Relaxed structures from a DFT study of an adlayer of C2H5 on W(110)

They can include metastable forms and reference structures, such as a clean host or a free molecule. Learned potentials proposed many of the starting structures, and made any amorphous part.

A slab (C18H45W64), relaxed in rev-vdW-DF2 with the first 32 atoms held:
127
Lattice="10.9878 0 0 -3.6626 10.3594 0 0 0 25" pbc="T T F"
W 0 0 6
W 2.747 0 6
W 5.494 0 6
W 8.241 0 6
W -0.916 2.59 6
W 1.831 2.59 6
W 4.578 2.59 6
W 7.325 2.59 6
W -1.831 5.18 6
W 0.916 5.18 6
W 3.663 5.18 6
W 6.41 5.18 6
W -2.747 7.769 6
W 0 7.769 6
W 2.747 7.769 6
W 5.494 7.769 6
W 0.916 1.295 8.243
W 3.663 1.295 8.243
W 6.41 1.295 8.243
W 9.156 1.295 8.243
W 0 3.885 8.243
W 2.747 3.885 8.243
W 5.494 3.885 8.243
W 8.241 3.885 8.243
W -0.916 6.475 8.243
W 1.831 6.475 8.243
W 4.578 6.475 8.243
W 7.325 6.475 8.243
W -1.831 9.064 8.243
W 0.916 9.064 8.243
W 3.663 9.064 8.243
W 6.41 9.064 8.243
W 2.743 0.001 10.503
W 8.232 0.016 10.466
W 10.966 0.022 10.517
W 1.841 2.591 10.507
W 4.572 2.59 10.485
W 7.329 2.575 10.478
W 10.078 2.567 10.495
W 0.933 5.171 10.47
W 3.663 5.183 10.519
W 6.42 5.183 10.458
W 9.143 5.177 10.467
W -2.752 7.784 10.478
W 0.006 7.762 10.489
W 2.732 7.777 10.478
W 5.512 7.762 10.493
W 1.816 10.352 10.464
W 3.666 1.253 12.629
W 0.032 3.926 12.597
W 8.266 3.942 12.626
W -0.9 6.5 12.576
W 3.655 9.042 12.592
W 6.422 1.291 12.655
W 5.46 3.859 12.674
W 4.611 6.486 12.67
W -1.86 9.002 12.675
W 6.4 9.071 12.659
W 0.917 1.287 12.81
W 9.118 1.334 12.847
W 2.746 3.957 12.754
W 7.323 6.444 12.753
W 1.858 6.496 12.756
W 0.835 9.058 12.846
C 3.551 7.418 14.431
H 3.565 1.657 14.541
H 0.22 4.366 14.501
C 1.295 4.811 14.486
H 0.954 5.926 14.452
C 7.566 8.357 14.461
H 3.555 8.574 14.485
C 2.421 1.549 14.638
H 6.359 1.614 14.589
H 8.139 4.078 14.608
H 7.584 7.223 14.556
H 2.436 7.278 14.63
H -2.274 8.544 14.574
H 0.382 0.7 14.733
C 10.354 1.185 14.712
C 7.5 1.475 14.717
C 4.628 4.082 14.727
C 7.927 5.201 14.661
H 3.506 4.154 14.77
H 2.169 2.584 14.899
H 9.776 0.293 14.99
H 4.906 5.119 14.961
H -1.123 6.243 14.96
H 7.722 2.479 15.094
C 1.022 9.202 15.069
H 6.989 5.188 15.242
H 2.092 9.305 15.283
H 0.665 10.224 15.255
C -1.93 5.747 15.543
H 4.166 9.853 15.622
H 5.31 7.062 15.701
H 4.871 2.168 15.841
H 0.218 2.838 15.827
H 9.445 2.843 15.839
C 4.221 7.116 15.796
H -1.4 10.019 15.764
C 7.613 0.528 15.918
C 2.292 0.739 15.941
C -0.66 2.191 15.86
C 7.068 8.723 15.889
H 6.002 8.963 15.921
C 5.022 3.251 15.962
C 1.643 4.703 15.994
H -0.662 8.151 16.018
H -1.443 4.963 16.144
H 0.859 7.265 16.095
C 0.425 8.276 16.128
H 6.086 3.396 16.201
H 3.895 6.162 16.214
H -2.296 6.51 16.246
H 2.079 3.74 16.293
H 2.353 5.484 16.275
H -3.377 9.583 16.291
H 6.677 0.514 16.5
H 1.389 1.031 16.491
H 3.974 7.896 16.538
H 8.406 0.846 16.606
H 3.14 0.935 16.621
H 0.742 4.864 16.61
H 7.232 7.885 16.59
H 10.341 1.693 16.849
H 4.446 3.562 16.854
H 0.606 8.662 17.151

A slab (C18H45W64), relaxed in rev-vdW-DF2 with the first 32 atoms held:
127
Lattice="10.9878 0 0 -3.6626 10.3594 0 0 0 25" pbc="T T F"
W 0 0 6
W 2.747 0 6
W 5.494 0 6
W 8.241 0 6
W -0.916 2.59 6
W 1.831 2.59 6
W 4.578 2.59 6
W 7.325 2.59 6
W -1.831 5.18 6
W 0.916 5.18 6
W 3.663 5.18 6
W 6.41 5.18 6
W -2.747 7.769 6
W 0 7.769 6
W 2.747 7.769 6
W 5.494 7.769 6
W 0.916 1.295 8.243
W 3.663 1.295 8.243
W 6.41 1.295 8.243
W 9.156 1.295 8.243
W 0 3.885 8.243
W 2.747 3.885 8.243
W 5.494 3.885 8.243
W 8.241 3.885 8.243
W -0.916 6.475 8.243
W 1.831 6.475 8.243
W 4.578 6.475 8.243
W 7.325 6.475 8.243
W -1.831 9.064 8.243
W 0.916 9.064 8.243
W 3.663 9.064 8.243
W 6.41 9.064 8.243
W 0 0.001 10.482
W 2.757 0 10.516
W 5.488 0.005 10.473
W 8.245 0.002 10.458
W 1.828 2.599 10.483
W 4.572 2.585 10.504
W 7.344 2.594 10.466
W 10.062 2.608 10.454
W -1.813 5.186 10.504
W 0.904 5.178 10.483
W 3.679 5.155 10.494
W 6.39 5.173 10.509
W -0.019 7.785 10.525
W 2.75 7.763 10.481
W 5.489 7.754 10.47
W 8.24 7.765 10.482
W 6.401 1.166 12.599
W 0.852 1.38 12.569
W 8.231 3.818 12.649
W 1.836 6.457 12.561
W 7.326 6.571 12.626
W 3.666 8.967 12.629
W 6.396 9.135 12.638
W 9.092 1.237 12.709
W 5.585 3.819 12.713
W 2.783 3.9 12.725
W 3.698 1.237 12.795
W -0.045 3.901 12.81
W -0.98 6.547 12.785
W 4.633 6.502 12.816
W 0.937 8.97 12.768
W -1.863 9.171 12.768
C 1.918 0.489 14.426
C 4.175 4.598 14.376
C 5.073 0.621 14.53
H 6.236 0.639 14.461
H 1.17 1.387 14.477
H 1.564 6.507 14.503
H 7.518 6.996 14.507
C -2.329 7.261 14.518
C 0.873 7.443 14.507
H 2.88 1.117 14.581
H 8.238 3.362 14.608
H 2.044 3.817 14.617
H -2.455 8.4 14.557
C 9.606 0.259 14.678
C 7.105 3.525 14.702
H 5.041 3.954 14.687
H 4.497 5.61 14.725
H -0.119 6.919 14.656
C 4.095 7.655 14.716
H 3.698 8.732 14.651
H 6.296 9.529 14.694
H 1.314 9.871 14.7
H 10.509 0.769 15.016
H 6.839 2.502 14.99
C -0.226 4.19 15.06
H 3.198 7.144 15.071
C 2.977 4.163 15.206
H -1.255 4.546 15.195
H 0.391 5.068 15.313
H 6.849 5.481 15.673
H 6.061 7.988 15.72
H 3.997 10.245 15.691
C 8.609 0.413 15.839
H 2.573 4.99 15.81
C 4.876 1.227 15.938
H 4.97 2.319 15.921
H 3.212 3.316 15.863
C 6.904 4.418 15.93
C 5.044 7.629 15.929
C 1.152 7.968 15.944
C -1.926 10.295 15.861
H 8.362 1.474 15.983
C -2.034 6.947 16.007
H 2.127 8.461 16.027
H -2.893 9.789 15.977
H -0.724 2.333 16.116
H 1.006 2.691 16.128
H -1.141 9.573 16.101
C 0.006 3.148 16.162
H -1.858 5.883 16.184
H 0.403 8.707 16.249
H 5.144 6.597 16.297
H 3.897 0.983 16.367
H -1.151 7.485 16.361
H 5.974 4.162 16.466
H 1.772 0.739 16.618
H 5.638 0.847 16.643
H 8.111 7.261 16.647
H 7.722 4.281 16.658
H 1.126 7.146 16.682
H 9.048 0.056 16.79
H 4.642 8.22 16.77
H -0.092 3.608 17.165

A slab (C18H45W64), relaxed in rev-vdW-DF2 with the first 32 atoms held:
127
Lattice="10.9878 0 0 -3.6626 10.3594 0 0 0 25" pbc="T T F"
W 0 0 6
W 2.747 0 6
W 5.494 0 6
W 8.241 0 6
W -0.916 2.59 6
W 1.831 2.59 6
W 4.578 2.59 6
W 7.325 2.59 6
W -1.831 5.18 6
W 0.916 5.18 6
W 3.663 5.18 6
W 6.41 5.18 6
W -2.747 7.769 6
W 0 7.769 6
W 2.747 7.769 6
W 5.494 7.769 6
W 0.916 1.295 8.243
W 3.663 1.295 8.243
W 6.41 1.295 8.243
W 9.156 1.295 8.243
W 0 3.885 8.243
W 2.747 3.885 8.243
W 5.494 3.885 8.243
W 8.241 3.885 8.243
W -0.916 6.475 8.243
W 1.831 6.475 8.243
W 4.578 6.475 8.243
W 7.325 6.475 8.243
W -1.831 9.064 8.243
W 0.916 9.064 8.243
W 3.663 9.064 8.243
W 6.41 9.064 8.243
W 2.741 0.002 10.484
W 8.244 0.02 10.481
W 10.967 0.038 10.478
W -0.901 2.566 10.529
W 1.847 2.593 10.504
W 4.581 2.594 10.489
W 7.343 2.589 10.493
W 0.921 5.169 10.488
W 3.672 5.165 10.487
W 6.429 5.183 10.497
W 9.149 5.172 10.499
W -0.008 7.769 10.471
W 2.731 7.777 10.455
W 5.5 7.769 10.469
W 8.23 7.76 10.478
W 1.821 10.354 10.465
W 3.672 1.227 12.631
W 6.402 1.349 12.63
W 1.866 6.421 12.632
W 4.584 6.51 12.621
W 3.605 9.041 12.595
W 6.35 9.025 12.612
W -1.918 9.072 12.567
W 0.023 3.942 12.653
W 5.468 3.865 12.716
W 8.276 3.952 12.728
W -0.939 6.562 12.671
W 9.12 1.275 12.834
W 2.764 3.931 12.765
W 7.268 6.496 12.791
W 0.974 9.018 12.784
W 0.923 1.25 12.884
C -0.765 8.221 14.287
H 5.734 8.659 14.437
H 0.341 4.452 14.53
C 1.452 4.815 14.48
H 1.286 5.966 14.464
H 4.833 7.148 14.523
C 5.941 7.51 14.471
H 3.45 9.407 14.523
H 3.598 1.584 14.562
H 6.481 1.754 14.56
H 0.145 8.815 14.625
H -1.627 8.928 14.564
C 2.344 9.104 14.648
H 9.582 0.653 14.672
C 2.484 1.313 14.687
C 7.618 1.604 14.682
H 3.437 3.821 14.726
C 7.704 4.887 14.725
H -0.948 6.013 14.683
H 7.761 6.029 14.673
C -0.31 0.964 14.752
C 4.548 4.009 14.767
H 7.865 2.646 14.909
H 2.083 2.297 14.958
H 6.654 4.718 14.985
H 1.962 10.066 15.029
H -3.579 10.331 15.037
H 4.564 5.061 15.109
C -0.885 7.024 15.207
H 2.731 7.123 15.488
H 4.938 2.069 15.787
H -0.813 2.821 15.753
H -1.805 7.073 15.801
C 2.409 8.119 15.818
H -1.417 4.627 15.933
H -0.028 6.918 15.884
H 4.582 10.206 15.94
C 2.547 0.468 15.979
C 7.741 0.824 16.015
C -0.269 1.897 15.962
C 4.973 3.151 15.979
C 8.48 4.62 16.038
C 1.815 4.665 15.984
C 6.331 7.4 15.964
H -0.236 10.168 15.993
H 7.342 7.8 16.134
H 0.751 2.172 16.235
H 2.704 5.259 16.23
H -2.006 10.204 16.156
H 6.002 3.382 16.288
H 2.028 3.629 16.272
H 6.294 6.363 16.324
H 1.439 8.027 16.328
H 8.211 3.633 16.44
H 6.754 0.642 16.467
H 0.987 5.014 16.625
H 5.638 7.991 16.59
H 3.128 8.462 16.585
H 8.308 1.417 16.744
H 8.215 5.35 16.825
H 2.647 1.126 16.861
H 10.282 1.429 16.86
H 4.324 3.348 16.852

A slab (C18H45W64), relaxed in rev-vdW-DF2 with the first 32 atoms held:
127
Lattice="10.9878 0 0 -3.6626 10.3594 0 0 0 25" pbc="T T F"
W 0 0 6
W 2.747 0 6
W 5.494 0 6
W 8.241 0 6
W -0.916 2.59 6
W 1.831 2.59 6
W 4.578 2.59 6
W 7.325 2.59 6
W -1.831 5.18 6
W 0.916 5.18 6
W 3.663 5.18 6
W 6.41 5.18 6
W -2.747 7.769 6
W 0 7.769 6
W 2.747 7.769 6
W 5.494 7.769 6
W 0.916 1.295 8.243
W 3.663 1.295 8.243
W 6.41 1.295 8.243
W 9.156 1.295 8.243
W 0 3.885 8.243
W 2.747 3.885 8.243
W 5.494 3.885 8.243
W 8.241 3.885 8.243
W -0.916 6.475 8.243
W 1.831 6.475 8.243
W 4.578 6.475 8.243
W 7.325 6.475 8.243
W -1.831 9.064 8.243
W 0.916 9.064 8.243
W 3.663 9.064 8.243
W 6.41 9.064 8.243
W 2.756 -0.001 10.516
W 5.491 0.007 10.474
W 8.244 0.005 10.457
W -0.922 2.608 10.453
W 1.821 2.595 10.471
W 4.577 2.582 10.499
W 7.34 2.597 10.472
W 3.677 5.149 10.5
W -1.809 5.183 10.507
W 0.9 5.182 10.477
W 6.391 5.174 10.512
W -2.746 7.765 10.481
W -0.017 7.787 10.527
W 2.752 7.763 10.479
W 5.489 7.757 10.469
W 7.324 10.357 10.483
W 6.399 1.169 12.604
W 0.859 1.38 12.567
W 8.247 3.812 12.64
W 1.841 6.454 12.565
W 7.328 6.57 12.623
W 3.667 8.971 12.629
W 6.398 9.13 12.637
W 9.093 1.236 12.708
W 5.596 3.823 12.738
W 2.795 3.928 12.69
W 3.696 1.253 12.783
W 0.004 3.899 12.834
W 4.619 6.495 12.82
W -0.977 6.55 12.793
W 0.937 8.971 12.763
W -1.863 9.162 12.768
C 1.917 0.486 14.427
C 4.062 4.576 14.421
C 5.066 0.636 14.529
H 6.228 0.643 14.468
H 1.177 1.387 14.48
H 1.574 6.5 14.502
H 7.518 6.982 14.508
C -2.331 7.25 14.522
C 0.868 7.425 14.492
H 2.879 1.107 14.583
H 8.226 3.405 14.595
H 4.982 3.931 14.628
H 4.525 5.609 14.602
H -0.115 6.879 14.65
H -2.458 8.388 14.565
H 3.706 8.749 14.649
C 9.606 0.263 14.677
C 7.084 3.532 14.691
C 4.107 7.672 14.711
H 6.292 9.533 14.697
H 1.294 9.888 14.705
H 10.51 0.772 15.013
H 6.853 2.505 14.993
C -0.14 4.163 15.064
H 3.213 7.152 15.062
H -1.159 4.558 15.195
H 0.51 5.017 15.31
C 3.252 4.39 15.721
H 6.801 5.485 15.661
H 6.073 7.993 15.718
H 3.994 10.265 15.691
C 8.61 0.427 15.837
H 2.826 3.382 15.777
H 2.414 5.099 15.766
C 4.852 1.263 15.925
H 4.864 2.357 15.882
C 6.878 4.424 15.918
C 5.054 7.642 15.925
C 1.138 7.964 15.927
C -1.931 10.28 15.856
H 8.371 1.492 15.975
C -2.033 6.923 16.006
H 2.113 8.459 16.007
H -2.904 9.786 15.97
H -0.713 2.334 16.129
H 1.033 2.622 16.116
H -1.155 9.547 16.09
C 0.053 3.117 16.165
H -1.86 5.856 16.171
H 0.387 8.704 16.223
H 5.143 6.61 16.291
H 3.898 0.963 16.374
H -1.149 7.454 16.366
H 5.962 4.146 16.461
H 1.779 0.717 16.619
H 5.647 0.948 16.625
H 7.705 4.305 16.639
H 3.87 4.549 16.624
H 1.114 7.148 16.671
H 8.113 7.23 16.651
H 9.046 0.073 16.79
H 4.652 8.237 16.763
H -0.012 3.582 17.168

A slab (C20H50W64), relaxed in rev-vdW-DF2 with the first 32 atoms held:
134
Lattice="10.9878 0 0 -3.6626 10.3594 0 0 0 25" pbc="T T F"
W 0 0 6
W 2.747 0 6
W 5.494 0 6
W 8.241 0 6
W -0.916 2.59 6
W 1.831 2.59 6
W 4.578 2.59 6
W 7.325 2.59 6
W -1.831 5.18 6
W 0.916 5.18 6
W 3.663 5.18 6
W 6.41 5.18 6
W -2.747 7.769 6
W 0 7.769 6
W 2.747 7.769 6
W 5.494 7.769 6
W 0.916 1.295 8.243
W 3.663 1.295 8.243
W 6.41 1.295 8.243
W 9.156 1.295 8.243
W 0 3.885 8.243
W 2.747 3.885 8.243
W 5.494 3.885 8.243
W 8.241 3.885 8.243
W -0.916 6.475 8.243
W 1.831 6.475 8.243
W 4.578 6.475 8.243
W 7.325 6.475 8.243
W -1.831 9.064 8.243
W 0.916 9.064 8.243
W 3.663 9.064 8.243
W 6.41 9.064 8.243
W -0.006 7.764 10.444
W 2.747 0.002 10.468
W 8.242 0.005 10.499
W 10.961 0.035 10.479
W -0.908 2.566 10.515
W 1.842 2.591 10.496
W 4.578 2.602 10.484
W 7.339 2.59 10.494
W 0.922 5.166 10.476
W 3.675 5.17 10.503
W 6.415 5.195 10.494
W 9.144 5.169 10.481
W 2.749 7.773 10.485
W 5.499 7.775 10.495
W 8.229 7.769 10.476
W 1.83 10.35 10.464
W -1.886 9.099 12.54
W 3.671 1.23 12.601
W 6.418 1.349 12.612
W 0.01 3.935 12.632
W 1.821 6.408 12.62
W 3.638 9.01 12.647
W 5.458 3.874 12.722
W 8.271 3.975 12.715
W -0.929 6.553 12.654
W 6.383 9.042 12.661
W 9.14 1.287 12.819
W 2.751 3.908 12.762
W 4.553 6.478 12.771
W 7.292 6.514 12.752
W 0.971 9.015 12.76
W 0.93 1.262 12.856
C -0.773 8.169 14.253
H 3.593 1.471 14.531
H 6.548 1.854 14.541
H 0.295 4.426 14.493
C 1.413 4.774 14.463
H 1.257 5.929 14.451
H -1.617 8.888 14.531
H -0.972 5.94 14.602
H 0.147 8.732 14.594
H 5.846 8.886 14.611
H 3.263 9.456 14.601
H 9.6 0.669 14.668
C -0.328 1.084 14.709
C 2.459 1.31 14.673
C 7.665 1.629 14.659
H 3.352 3.639 14.688
C 4.467 3.809 14.72
C 7.59 4.88 14.711
H 7.552 6.019 14.693
C 6.71 8.139 14.717
C 2.127 9.358 14.69
H 5.533 0.055 14.859
H 2.137 2.326 14.929
H 7.975 2.656 14.88
H 6.54 4.632 14.914
H 6.078 7.266 14.883
H 0.162 0.151 15.008
H 4.486 4.839 15.066
H 3.085 6.561 15.107
C 4.138 6.844 15.056
C -0.901 6.95 15.142
H 4.114 7.937 15.091
H 4.97 1.873 15.727
H -0.968 2.92 15.663
H -1.823 6.981 15.723
H -0.05 6.835 15.824
C -0.319 2.066 15.871
C 4.924 2.955 15.915
H 4.533 10.185 15.892
C 2.485 0.556 16.014
C 7.775 0.841 15.985
C 1.728 4.628 15.982
H -1.586 4.713 16.024
H 1.767 7.565 15.963
C 1.891 8.649 16.041
H -2.623 8.914 16.027
H -0.735 9.917 15.955
H 0.68 2.458 16.058
C 8.309 4.645 16.066
C 7.384 8.433 16.061
H 5.928 3.261 16.241
H 2.128 3.648 16.267
H 2.471 5.37 16.289
H 5.795 5.961 16.32
C 4.801 6.425 16.407
H 1.488 0.459 16.456
H 6.793 0.737 16.47
H 8.069 3.646 16.458
H 0.988 9.059 16.521
H 0.822 4.795 16.588
H 3.09 1.117 16.747
H 8.41 1.384 16.695
H 7.488 7.51 16.651
H 2.723 8.821 16.743
H 6.738 9.097 16.665
H 10.341 1.6 16.818
H 4.257 3.106 16.784
H 7.96 5.36 16.833
H 4.189 5.699 16.968
H 4.919 7.3 17.068

A slab (C20H50W64), relaxed in rev-vdW-DF2 with the first 32 atoms held:
134
Lattice="10.9878 0 0 -3.6626 10.3594 0 0 0 25" pbc="T T F"
W 0 0 6
W 2.747 0 6
W 5.494 0 6
W 8.241 0 6
W -0.916 2.59 6
W 1.831 2.59 6
W 4.578 2.59 6
W 7.325 2.59 6
W -1.831 5.18 6
W 0.916 5.18 6
W 3.663 5.18 6
W 6.41 5.18 6
W -2.747 7.769 6
W 0 7.769 6
W 2.747 7.769 6
W 5.494 7.769 6
W 0.916 1.295 8.243
W 3.663 1.295 8.243
W 6.41 1.295 8.243
W 9.156 1.295 8.243
W 0 3.885 8.243
W 2.747 3.885 8.243
W 5.494 3.885 8.243
W 8.241 3.885 8.243
W -0.916 6.475 8.243
W 1.831 6.475 8.243
W 4.578 6.475 8.243
W 7.325 6.475 8.243
W -1.831 9.064 8.243
W 0.916 9.064 8.243
W 3.663 9.064 8.243
W 6.41 9.064 8.243
W -0.006 7.764 10.444
W 2.748 0.001 10.467
W 8.242 0.005 10.499
W 10.961 0.035 10.478
W -0.908 2.566 10.514
W 1.842 2.591 10.495
W 4.578 2.602 10.484
W 7.339 2.59 10.493
W 0.922 5.166 10.477
W 3.676 5.17 10.503
W 6.415 5.195 10.494
W 9.145 5.169 10.482
W 2.749 7.772 10.486
W 5.499 7.775 10.495
W 8.229 7.769 10.476
W 1.83 10.35 10.464
W -1.885 9.099 12.539
W 3.671 1.229 12.6
W 6.418 1.35 12.612
W 0.011 3.934 12.632
W 1.822 6.407 12.62
W 3.638 9.009 12.647
W 5.457 3.873 12.722
W 8.272 3.975 12.715
W -0.929 6.552 12.654
W 6.383 9.042 12.659
W 9.141 1.288 12.818
W 2.75 3.907 12.762
W 4.553 6.476 12.773
W 7.292 6.513 12.754
W 0.972 9.015 12.761
W 0.93 1.262 12.856
C -0.774 8.169 14.254
H 3.593 1.473 14.53
H 6.551 1.856 14.541
H 0.295 4.426 14.493
C 1.414 4.773 14.463
H 1.259 5.928 14.452
H -1.617 8.889 14.531
H -0.969 5.94 14.603
H 0.146 8.733 14.594
H 5.851 8.881 14.611
H 3.264 9.453 14.6
H 9.603 0.664 14.667
C -0.327 1.081 14.708
C 2.46 1.308 14.671
C 7.666 1.628 14.659
H 3.352 3.628 14.685
C 4.466 3.807 14.719
C 7.591 4.877 14.713
H 7.551 6.016 14.696
C 6.715 8.136 14.717
C 2.128 9.357 14.69
H 5.535 0.056 14.858
H 2.133 2.323 14.926
H 7.978 2.655 14.88
H 6.542 4.628 14.919
H 6.083 7.265 14.884
H 0.165 0.149 15.006
H 4.476 4.836 15.067
H 3.086 6.563 15.11
C 4.14 6.844 15.058
C -0.902 6.95 15.143
H 4.119 7.936 15.095
H 4.976 1.873 15.726
H -0.97 2.915 15.663
H -1.824 6.98 15.722
H -0.052 6.837 15.827
C -0.317 2.063 15.87
C 4.924 2.954 15.915
H 4.533 10.182 15.889
C 2.486 0.555 16.012
C 7.776 0.839 15.984
C 1.73 4.625 15.982
H -1.581 4.702 16.02
H 1.763 7.566 15.964
C 1.889 8.65 16.041
H -2.619 8.912 16.032
H -0.739 9.913 15.953
H 0.68 2.459 16.054
C 8.314 4.642 16.066
C 7.386 8.434 16.064
H 5.925 3.266 16.244
H 2.132 3.645 16.265
H 2.47 5.368 16.291
H 5.799 5.96 16.318
C 4.803 6.418 16.408
H 1.49 0.465 16.457
H 6.795 0.734 16.469
H 8.069 3.647 16.463
H 0.986 9.062 16.519
H 0.822 4.789 16.588
H 3.097 1.114 16.742
H 8.412 1.381 16.695
H 7.484 7.513 16.658
H 2.721 8.821 16.745
H 6.74 9.101 16.662
H 10.347 1.597 16.818
H 4.253 3.102 16.782
H 7.973 5.363 16.832
H 4.194 5.687 16.963
H 4.916 7.29 17.074

A slab (C20H50W64), relaxed in rev-vdW-DF2 with the first 32 atoms held:
134
Lattice="10.9878 0 0 -3.6626 10.3594 0 0 0 25" pbc="T T F"
W 0 0 6
W 2.747 0 6
W 5.494 0 6
W 8.241 0 6
W -0.916 2.59 6
W 1.831 2.59 6
W 4.578 2.59 6
W 7.325 2.59 6
W -1.831 5.18 6
W 0.916 5.18 6
W 3.663 5.18 6
W 6.41 5.18 6
W -2.747 7.769 6
W 0 7.769 6
W 2.747 7.769 6
W 5.494 7.769 6
W 0.916 1.295 8.243
W 3.663 1.295 8.243
W 6.41 1.295 8.243
W 9.156 1.295 8.243
W 0 3.885 8.243
W 2.747 3.885 8.243
W 5.494 3.885 8.243
W 8.241 3.885 8.243
W -0.916 6.475 8.243
W 1.831 6.475 8.243
W 4.578 6.475 8.243
W 7.325 6.475 8.243
W -1.831 9.064 8.243
W 0.916 9.064 8.243
W 3.663 9.064 8.243
W 6.41 9.064 8.243
W 2.745 0.001 10.476
W 8.256 0.002 10.508
W 10.955 0.027 10.5
W -0.903 2.563 10.507
W 1.837 2.589 10.498
W 4.576 2.599 10.492
W 7.329 2.595 10.502
W 0.923 5.164 10.474
W 3.674 5.166 10.507
W 6.4 5.2 10.48
W 9.159 5.167 10.462
W -0.005 7.765 10.453
W 2.756 7.771 10.48
W 5.49 7.782 10.48
W 8.217 7.784 10.469
W 1.833 10.35 10.46
W -1.898 9.094 12.542
W 3.683 1.203 12.601
W 6.42 1.337 12.631
W 0.007 3.949 12.63
W 1.838 6.402 12.609
W -0.939 6.548 12.646
W 7.275 6.457 12.626
W 3.673 9.011 12.642
W 8.293 3.956 12.66
W 0.922 1.271 12.847
W 9.126 1.296 12.814
W 2.745 3.9 12.753
W 5.447 3.89 12.77
W 4.58 6.497 12.809
W 0.987 9.013 12.768
W 6.374 9.033 12.815
C -0.758 8.165 14.255
C 1.438 4.837 14.446
H 1.299 6 14.447
H 6.547 2.112 14.523
H 0.313 4.527 14.479
C 7.343 4.862 14.523
H -1.519 8.956 14.531
H 3.512 1.298 14.555
C 7.588 1.672 14.65
H 3.227 3.351 14.593
H 7.172 5.994 14.558
H 0.203 8.667 14.591
H 3.38 9.286 14.586
H 9.575 0.766 14.677
C 2.379 1.169 14.681
C -0.377 1.251 14.685
C 4.315 3.649 14.691
H 6.281 4.552 14.706
H -1.071 5.976 14.676
C 2.232 9.221 14.658
H 8.125 2.619 14.801
H 1.996 10.271 14.878
H 0.13 0.341 15.002
H 2.058 2.181 14.959
H 4.221 4.66 15.068
H 3.396 6.531 15.085
C 4.48 6.716 15.061
H 6.787 7.516 15.074
H 4.574 7.81 15.077
C 6.861 8.611 15.066
H -3.049 8.795 15.123
C -0.998 6.989 15.191
H -0.634 3.253 15.529
H 4.893 1.728 15.672
H -1.965 7.1 15.698
C -0.357 2.241 15.841
H 9.131 4.605 15.824
H 1.873 7.373 15.845
C 4.768 2.797 15.888
C 8.04 4.636 15.894
H -0.2 6.869 15.937
H 4.363 10.274 15.921
C 2.368 0.366 16.004
C 7.598 0.917 15.987
C 1.776 4.665 15.952
C 2.005 8.452 15.976
H -0.518 9.952 16.031
H 2.025 3.633 16.221
H 2.629 5.288 16.243
H -2.254 10.242 16.235
H 0.638 2.283 16.294
H 5.736 3.156 16.265
H 7.724 3.687 16.347
H 6.587 0.81 16.402
C 5.05 6.238 16.406
H 1.104 8.837 16.482
C 6.345 9.052 16.453
H 0.918 4.961 16.58
H 5.001 5.157 16.584
H 7.772 5.428 16.612
H 6.096 6.531 16.553
H 5.294 8.793 16.637
H 6.451 10.127 16.641
H 8.176 1.466 16.745
H 9.95 1.951 16.657
H 4.054 2.881 16.728
H 2.841 8.594 16.68
H 2.585 1.039 16.852
H 4.487 6.705 17.237
H 6.927 8.541 17.244
